Relaxed crystal structures

CsLuF4 (Cmcm), relaxed in r2SCAN+rVV10:
{"group": "Cmcm", "cell": {"a": 4.3, "b": 13.812, "c": 8.398}, "sites": [["Cs", "4c", 0, 0.2677, 0.25], ["Lu", "4a", 0, 0, 0], ["F", "4b", 0, 0.5, 0], ["F", "4c", 0, 0.034, 0.25], ["F", "8f", 0, 0.1485, 0.5493]]}

KAlF4 (Cmcm), relaxed in r2SCAN+rVV10:
{"group": "Cmcm", "cell": {"a": 3.68, "b": 12.095, "c": 7.241}, "sites": [["K", "4c", 0, 0.2705, 0.25], ["Al", "4a", 0, 0, 0], ["F", "4b", 0, 0.5, 0], ["F", "4c", 0, 0.0282, 0.25], ["F", "8f", 0, 0.1431, 0.5407]]}

NaAlF4 (Cmc21), relaxed in r2SCAN+rVV10:
{"group": "Cmc2_1", "cell": {"a": 3.618, "b": 14.762, "c": 5.21}, "sites": [["Na", "4a", 0, 0.3075, 0.25], ["Al", "4a", 0, 0.0854, 0.2308], ["F", "4a", 0, 0.0097, 0.9516], ["F", "4a", 0, 0.5811, 0.2252], ["F", "4a", 0, 0.1781, 0.0136], ["F", "4a", 0, 0.1627, 0.4896]]}

CaBeF4 (I41/amd), relaxed in r2SCAN+rVV10:
{"group": "I4_1/amd", "origin": 2, "cell": {"a": 6.875, "c": 6.011}, "sites": [["Ca", "4a", 0, 0.75, 0.125], ["Be", "4b", 0, 0.25, 0.375], ["F", "16h", 0, 0.0733, 0.2142]]}

LiBF4 (I-4), relaxed in r2SCAN+rVV10:
{"group": "I-4", "cell": {"a": 4.672, "c": 7.268}, "sites": [["B", "2a", 0, 0, 0], ["Li", "2c", 0, 0.5, 0.25], ["F", "8g", 0.1404, 0.2012, 0.1106]]}

LiAlF4 (Cmmm), relaxed in r2SCAN+rVV10:
{"group": "Cmmm", "cell": {"a": 6.141, "b": 6.553, "c": 2.844}, "sites": [["Li", "2a", 0, 0, 0], ["Al", "2c", 0.5, 0, 0.5], ["F", "4h", 0.2151, 0, 0.5], ["F", "4i", 0, 0.3182, 0]]}

MgBeF4 (Cmcm), relaxed in r2SCAN:
{"group": "Cmcm", "cell": {"a": 5.255, "b": 7.693, "c": 6.251}, "sites": [["Mg", "4a", 0, 0, 0], ["Be", "4c", 0, 0.3561, 0.25], ["F", "8f", 0, 0.2471, 0.0479], ["F", "8g", 0.2502, 0.473, 0.25]]}
